Relaxed structures from a DFT study of IrF5 adsorbed on Ir(211)

They can include metastable forms and reference structures, such as a clean host or a free molecule. Learned potentials proposed many of the starting structures, and made any amorphous part.

A slab (F5Ir73), relaxed in rev-vdW-DF2 with the first 36 atoms held:
78
Lattice="10.5678 0 0 -2.1136 10.3543 0 0 0 25" pbc="T T F"
Ir 9.511 0.863 6
Ir 7.397 2.589 6
Ir 5.284 4.314 6
Ir 3.17 6.04 6
Ir 1.057 7.766 6
Ir -1.057 9.492 6
Ir 3.523 0 6.788
Ir 1.409 1.726 6.788
Ir -0.705 3.451 6.788
Ir 7.75 5.177 6.788
Ir 5.636 6.903 6.788
Ir 3.523 8.629 6.788
Ir 5.988 0.863 7.575
Ir 3.875 2.589 7.575
Ir 1.761 4.314 7.575
Ir -0.352 6.04 7.575
Ir 8.102 7.766 7.575
Ir 5.988 9.492 7.575
Ir 0 0 8.363
Ir 8.454 1.726 8.363
Ir 6.341 3.451 8.363
Ir 4.227 5.177 8.363
Ir 2.114 6.903 8.363
Ir 0 8.629 8.363
Ir 2.466 0.863 9.151
Ir 0.352 2.589 9.151
Ir 8.806 4.314 9.151
Ir 6.693 6.04 9.151
Ir 4.579 7.766 9.151
Ir 2.466 9.492 9.151
Ir 7.045 0 9.938
Ir 4.932 1.726 9.938
Ir 2.818 3.451 9.938
Ir 0.705 5.177 9.938
Ir -1.409 6.903 9.938
Ir 7.045 8.629 9.938
Ir 9.492 0.836 10.716
Ir 7.376 2.571 10.705
Ir 5.262 4.293 10.719
Ir 3.158 6.022 10.714
Ir 1.049 7.751 10.707
Ir -1.073 9.477 10.72
Ir 7.726 5.156 11.445
Ir 3.509 8.604 11.449
Ir 1.377 1.689 11.479
Ir 9.846 3.415 11.459
Ir 5.613 6.873 11.456
Ir 1.385 10.333 11.469
Ir -0.347 6.05 12.243
Ir 6.016 0.85 12.278
Ir 3.867 2.567 12.269
Ir 1.765 4.309 12.255
Ir 8.098 7.766 12.254
Ir 6.003 9.476 12.29
Ir 8.435 1.746 13.078
Ir 6.336 3.445 13.128
Ir 4.229 5.19 13.135
Ir 2.119 6.914 13.137
Ir 0.008 8.625 13.106
Ir 10.552 0.03 13.222
Ir 2.461 0.833 13.824
Ir 0.356 2.626 13.786
Ir 8.783 4.313 13.759
Ir 6.69 6.005 13.771
Ir 4.569 7.756 13.777
Ir 2.486 9.482 13.778
Ir 4.88 1.671 14.509
Ir 2.798 3.412 14.503
Ir 0.658 5.147 14.493
Ir 9.149 6.799 14.483
Ir 7.023 8.554 14.501
Ir 4.869 10.334 14.558
F -0.184 2.07 15.772
F -0.555 10.332 15.857
Ir 10.144 0.111 15.97
F 8.126 0.432 16.275
F 7.72 8.535 16.537
F 10.312 0.506 17.848

A slab (F5Ir73), relaxed in rev-vdW-DF2 with the first 36 atoms held:
78
Lattice="10.5678 0 0 -2.1136 10.3543 0 0 0 25" pbc="T T F"
Ir 9.511 0.863 6
Ir 7.397 2.589 6
Ir 5.284 4.314 6
Ir 3.17 6.04 6
Ir 1.057 7.766 6
Ir -1.057 9.492 6
Ir 3.523 0 6.788
Ir 1.409 1.726 6.788
Ir -0.705 3.451 6.788
Ir 7.75 5.177 6.788
Ir 5.636 6.903 6.788
Ir 3.523 8.629 6.788
Ir 5.988 0.863 7.575
Ir 3.875 2.589 7.575
Ir 1.761 4.314 7.575
Ir -0.352 6.04 7.575
Ir 8.102 7.766 7.575
Ir 5.988 9.492 7.575
Ir 0 0 8.363
Ir 8.454 1.726 8.363
Ir 6.341 3.451 8.363
Ir 4.227 5.177 8.363
Ir 2.114 6.903 8.363
Ir 0 8.629 8.363
Ir 2.466 0.863 9.151
Ir 0.352 2.589 9.151
Ir 8.806 4.314 9.151
Ir 6.693 6.04 9.151
Ir 4.579 7.766 9.151
Ir 2.466 9.492 9.151
Ir 7.045 0 9.938
Ir 4.932 1.726 9.938
Ir 2.818 3.451 9.938
Ir 0.705 5.177 9.938
Ir -1.409 6.903 9.938
Ir 7.045 8.629 9.938
Ir 9.498 0.846 10.711
Ir 7.384 2.569 10.717
Ir 5.267 4.292 10.724
Ir 3.152 6.022 10.714
Ir 1.046 7.745 10.714
Ir -1.07 9.476 10.712
Ir 9.85 3.429 11.446
Ir 7.732 5.157 11.445
Ir 1.392 1.707 11.456
Ir 5.613 6.873 11.455
Ir 3.488 8.617 11.486
Ir 1.387 10.325 11.475
Ir 5.979 0.874 12.275
Ir 3.885 2.585 12.295
Ir 1.794 4.304 12.287
Ir -0.341 6.041 12.255
Ir 8.112 7.768 12.253
Ir 5.993 9.501 12.25
Ir 0.015 0.007 13.127
Ir 8.465 1.732 13.143
Ir 6.348 3.455 13.13
Ir 4.23 5.176 13.144
Ir 2.123 6.891 13.133
Ir -0.011 8.619 13.115
Ir 2.456 0.828 13.804
Ir 0.316 2.583 13.759
Ir 8.789 4.301 13.767
Ir 6.696 6.024 13.771
Ir 4.587 7.738 13.774
Ir 2.47 9.442 13.82
Ir 4.937 1.688 14.519
Ir 0.63 5.123 14.5
Ir 9.109 6.828 14.502
Ir 6.998 8.553 14.498
Ir 4.944 10.264 14.488
Ir 2.713 3.422 14.556
F 1.881 9.394 15.987
F 1.457 0.181 16.342
Ir 3.255 0.888 16.321
F 5.145 1.662 16.599
F 2.598 2.794 16.597
F 3.257 0.542 18.209

A slab (F5Ir73), relaxed in rev-vdW-DF2 with the first 36 atoms held:
78
Lattice="10.5678 0 0 -2.1136 10.3543 0 0 0 25" pbc="T T F"
Ir 9.511 0.863 6
Ir 7.397 2.589 6
Ir 5.284 4.314 6
Ir 3.17 6.04 6
Ir 1.057 7.766 6
Ir -1.057 9.492 6
Ir 3.523 0 6.788
Ir 1.409 1.726 6.788
Ir -0.705 3.451 6.788
Ir 7.75 5.177 6.788
Ir 5.636 6.903 6.788
Ir 3.523 8.629 6.788
Ir 5.988 0.863 7.575
Ir 3.875 2.589 7.575
Ir 1.761 4.314 7.575
Ir -0.352 6.04 7.575
Ir 8.102 7.766 7.575
Ir 5.988 9.492 7.575
Ir 0 0 8.363
Ir 8.454 1.726 8.363
Ir 6.341 3.451 8.363
Ir 4.227 5.177 8.363
Ir 2.114 6.903 8.363
Ir 0 8.629 8.363
Ir 2.466 0.863 9.151
Ir 0.352 2.589 9.151
Ir 8.806 4.314 9.151
Ir 6.693 6.04 9.151
Ir 4.579 7.766 9.151
Ir 2.466 9.492 9.151
Ir 7.045 0 9.938
Ir 4.932 1.726 9.938
Ir 2.818 3.451 9.938
Ir 0.705 5.177 9.938
Ir -1.409 6.903 9.938
Ir 7.045 8.629 9.938
Ir 9.498 0.846 10.711
Ir 7.376 2.574 10.707
Ir 5.263 4.293 10.72
Ir 3.154 6.016 10.72
Ir 1.046 7.742 10.707
Ir -1.07 9.475 10.711
Ir 7.726 5.154 11.446
Ir 3.504 8.601 11.446
Ir 1.379 1.689 11.48
Ir 9.845 3.422 11.469
Ir 5.612 6.873 11.452
Ir 1.384 10.33 11.469
Ir 8.106 7.763 12.241
Ir 5.985 9.495 12.241
Ir 6.013 0.855 12.283
Ir 3.867 2.57 12.271
Ir 1.744 4.303 12.271
Ir -0.365 6.062 12.283
Ir 8.44 1.744 13.083
Ir 6.344 3.45 13.135
Ir 4.235 5.187 13.135
Ir 2.112 6.906 13.135
Ir 0.021 8.618 13.083
Ir 0.005 0.006 13.202
Ir 2.48 0.846 13.813
Ir 0.333 2.599 13.813
Ir 8.791 4.345 13.778
Ir 6.687 6.008 13.771
Ir 4.549 7.754 13.771
Ir 2.499 9.482 13.778
Ir 6.969 8.535 14.431
Ir 4.89 1.68 14.512
Ir 2.789 3.416 14.508
Ir 0.668 5.128 14.512
Ir 9.142 6.864 14.551
Ir 4.897 10.33 14.551
F 1.836 0.043 15.778
F -0.325 1.809 15.778
Ir 8.318 10.189 15.902
F 8.374 0.063 16.263
F -1.616 8.218 16.264
F 0.063 0.079 17.812

A slab (F5Ir73), relaxed in rev-vdW-DF2 with the first 36 atoms held:
78
Lattice="10.5678 0 0 -2.1136 10.3543 0 0 0 25" pbc="T T F"
Ir 9.511 0.863 6
Ir 7.397 2.589 6
Ir 5.284 4.314 6
Ir 3.17 6.04 6
Ir 1.057 7.766 6
Ir -1.057 9.492 6
Ir 3.523 0 6.788
Ir 1.409 1.726 6.788
Ir -0.705 3.451 6.788
Ir 7.75 5.177 6.788
Ir 5.636 6.903 6.788
Ir 3.523 8.629 6.788
Ir 5.988 0.863 7.575
Ir 3.875 2.589 7.575
Ir 1.761 4.314 7.575
Ir -0.352 6.04 7.575
Ir 8.102 7.766 7.575
Ir 5.988 9.492 7.575
Ir 0 0 8.363
Ir 8.454 1.726 8.363
Ir 6.341 3.451 8.363
Ir 4.227 5.177 8.363
Ir 2.114 6.903 8.363
Ir 0 8.629 8.363
Ir 2.466 0.863 9.151
Ir 0.352 2.589 9.151
Ir 8.806 4.314 9.151
Ir 6.693 6.04 9.151
Ir 4.579 7.766 9.151
Ir 2.466 9.492 9.151
Ir 7.045 0 9.938
Ir 4.932 1.726 9.938
Ir 2.818 3.451 9.938
Ir 0.705 5.177 9.938
Ir -1.409 6.903 9.938
Ir 7.045 8.629 9.938
Ir 9.5 0.842 10.714
Ir 7.385 2.573 10.712
Ir 5.271 4.297 10.711
Ir 3.157 6.02 10.717
Ir 1.04 7.743 10.724
Ir -1.074 9.474 10.714
Ir 5.623 6.88 11.446
Ir 3.506 8.608 11.445
Ir 1.375 1.714 11.486
Ir 9.842 3.422 11.476
Ir 7.733 5.159 11.456
Ir 1.387 10.324 11.455
Ir 5.999 0.865 12.253
Ir 3.88 2.598 12.25
Ir 1.753 4.325 12.275
Ir -0.342 6.036 12.295
Ir 8.135 7.756 12.287
Ir 6 9.493 12.255
Ir 8.444 1.715 13.115
Ir 6.356 3.458 13.127
Ir 4.239 5.183 13.143
Ir 2.122 6.907 13.131
Ir 0.004 8.627 13.144
Ir -2.104 10.342 13.133
Ir 2.474 0.835 13.774
Ir 0.358 2.538 13.819
Ir 8.798 4.279 13.805
Ir 6.658 6.035 13.759
Ir 4.563 7.752 13.767
Ir 2.469 9.475 13.771
Ir 4.886 1.65 14.498
Ir 2.832 3.361 14.488
Ir 0.71 5.138 14.519
Ir 6.972 8.575 14.5
Ir 4.883 10.28 14.502
Ir 9.054 6.874 14.556
F -0.226 2.482 15.985
F 7.805 3.614 16.341
Ir 9.599 4.329 16.32
F 0.919 5.109 16.6
F 8.94 6.235 16.595
F 9.602 3.984 18.208
